Relaxed structures: Pm-3m ScF3(110) on P42/mnm SnO2(100)

2 cells of ScF3(110) on 3 of SnO2(100), with [1-10] along [01-1]; the film is strained by +2.1% and −2.6% in the plane and −0.2% along its normal. The learned potential PET-MAD placed the film on the substrate, for up to three pairs of terminations. DFT then relaxed up to 6 Å on each side of the interface, with the rest of the substrate held and the rest of the film rigid, and the same atoms of each slab alone.

The interface (42 F, 48 O, 14 Sc and 24 Sn atoms), relaxed in r2SCAN+rVV10:
128
Lattice="3.2048 4.7519 0 -6.4097 4.7519 0 0 0 53.76" pbc="T T F"
O -0.001 1.725 7.283
O -3.206 6.477 7.283
O -0.001 6.477 7.283
Sn -1.603 2.321 8.317
Sn -4.808 7.073 8.317
Sn -1.603 7.073 8.317
O -3.205 3.425 9.176
O 0 3.425 9.176
O -3.205 8.177 9.176
O -4.809 5.725 9.834
O -1.604 5.725 9.834
O 1.601 5.725 9.834
Sn -0.001 0.005 10.719
Sn -3.206 4.757 10.719
Sn -0.001 4.757 10.719
O -4.809 3.822 11.627
O -1.604 3.822 11.627
O 1.601 3.822 11.627
O 0 1.451 12.178
O -3.205 6.203 12.178
O 0 6.203 12.178
Sn -1.602 2.376 13.091
Sn 1.602 2.376 13.091
Sn -1.602 7.128 13.091
O -3.205 3.299 14.014
O 0 3.3 14.014
O -3.205 8.052 14.014
O -4.807 5.676 14.543
O -1.602 5.676 14.543
O 1.602 5.676 14.543
Sn 0 0 15.467
Sn -3.205 4.752 15.467
Sn 0 4.752 15.467
O -4.807 3.828 16.39
O -1.602 3.828 16.39
O 1.602 3.828 16.39
O 0 1.452 16.919
O -3.205 6.204 16.919
O 0 6.204 16.919
Sn -1.602 2.376 17.843
Sn 1.602 2.376 17.843
Sn -1.602 7.128 17.843
O -3.205 3.299 18.766
O 0 3.3 18.766
O -3.205 8.052 18.766
O -4.807 5.676 19.295
O -1.602 5.676 19.295
O 1.602 5.676 19.295
Sn 0 0 20.219
Sn -3.205 4.752 20.219
Sn 0 4.752 20.219
O -4.809 3.826 21.132
O 1.606 3.823 21.131
O -1.604 3.846 21.153
O -0.028 1.463 21.657
O -3.199 6.199 21.664
O 0.025 6.211 21.674
Sn -1.603 2.408 22.625
Sn 1.59 2.365 22.564
Sn -1.588 7.11 22.57
O -3.246 3.339 23.512
O 0.023 3.341 23.481
O -3.188 8.006 23.508
O -4.858 5.652 23.967
O -1.549 5.706 24.071
O 1.616 5.791 24.139
Sn -3.211 4.815 24.934
Sn -3.231 9.416 24.949
Sn 0.026 4.713 25.01
O -1.706 3.759 25.821
O 1.638 3.892 25.903
O -4.851 4.499 26.209
F -3.13 6.457 26.199
F -0.277 5.547 26.848
F 0.139 2.208 27.397
Sc -4.479 6.024 27.702
Sc -1.242 3.752 27.797
F -2.867 4.847 28.216
F -2.06 2.364 28.997
F -3.834 7.401 29.016
F -5.375 4.926 29.095
F -0.245 4.577 29.285
F -1.298 7.194 30.392
Sc 0.358 6.048 30.514
Sc -2.883 8.432 30.502
F 1.999 4.935 30.665
F -2.063 2.491 31.92
F -5.268 4.867 31.92
F -0.461 4.867 31.92
F -3.666 7.243 31.92
F 0.34 2.491 33.343
Sc -1.262 3.679 33.343
F -2.864 4.867 33.343
Sc -4.467 6.055 33.343
F -2.063 2.491 34.766
F -5.268 4.867 34.766
F -0.461 4.867 34.766
F -3.666 7.243 34.766
F 1.943 4.867 36.188
Sc 0.34 6.055 36.188
F -1.262 7.243 36.188
Sc -2.864 8.431 36.188
F -2.063 2.491 37.611
F -5.268 4.867 37.611
F -0.461 4.867 37.611
F -3.666 7.243 37.611
F 0.34 2.491 39.034
Sc -1.262 3.679 39.034
F -2.864 4.867 39.034
Sc -4.467 6.055 39.034
F -2.063 2.491 40.457
F -5.268 4.867 40.457
F -0.461 4.867 40.457
F -3.666 7.243 40.457
F 1.943 4.864 41.82
F -1.262 7.24 41.82
Sc 0.342 6.054 41.865
Sc -2.862 8.43 41.865
F -2.144 2.415 43.363
F -5.348 4.791 43.363
F -0.373 4.961 43.378
F -3.578 7.337 43.378
F 0.346 2.505 44.451
F -2.859 4.881 44.451
Sc -1.266 3.683 44.62
Sc -4.471 6.059 44.62
F -1.298 3.655 46.445
F -4.503 6.031 46.445

The strained slab of Pm-3m ScF3(110) alone (42 F and 14 Sc atoms), relaxed in r2SCAN+rVV10:
56
Lattice="3.2048 4.7519 0 -6.4097 4.7519 0 0 0 33.6" pbc="T T F"
F -1.256 3.651 6.558
F -4.523 6.061 6.558
Sc -1.247 3.708 8.373
Sc -4.457 6.093 8.372
F 0.537 2.775 8.597
F -3.014 4.681 8.553
F -1.944 2.306 9.611
F -5.513 4.954 9.625
F -0.56 5.125 9.612
F -3.363 7.243 9.596
F 1.861 4.762 11.145
Sc 0.356 6.084 11.107
Sc -2.848 8.461 11.101
F -1.147 7.409 11.156
F -2.046 2.521 12.514
F -5.251 4.897 12.514
F -0.444 4.897 12.514
F -3.649 7.273 12.514
F 0.357 2.521 13.937
Sc -1.245 3.709 13.937
F -2.847 4.897 13.937
Sc -4.45 6.085 13.937
F -2.046 2.521 15.36
F -5.251 4.897 15.36
F -0.444 4.897 15.36
F -3.649 7.273 15.36
F 1.96 4.897 16.783
Sc 0.357 6.085 16.783
F -1.245 7.273 16.783
Sc -2.847 8.461 16.783
F -2.046 2.521 18.205
F -5.251 4.897 18.205
F -0.444 4.897 18.205
F -3.649 7.273 18.205
F 0.357 2.521 19.628
Sc -1.245 3.709 19.628
F -2.847 4.897 19.628
Sc -4.45 6.085 19.628
F -2.046 2.521 21.051
F -5.251 4.897 21.051
F -0.444 4.897 21.051
F -3.649 7.273 21.051
F 1.96 4.894 22.414
F -1.245 7.269 22.414
Sc 0.359 6.084 22.46
Sc -2.845 8.46 22.46
F -2.127 2.445 23.957
F -5.331 4.821 23.957
F -0.356 4.991 23.973
F -3.561 7.367 23.973
F 0.363 2.535 25.045
F -2.842 4.911 25.045
Sc -1.249 3.713 25.214
Sc -4.454 6.089 25.214
F -1.281 3.685 27.04
F -4.486 6.061 27.04
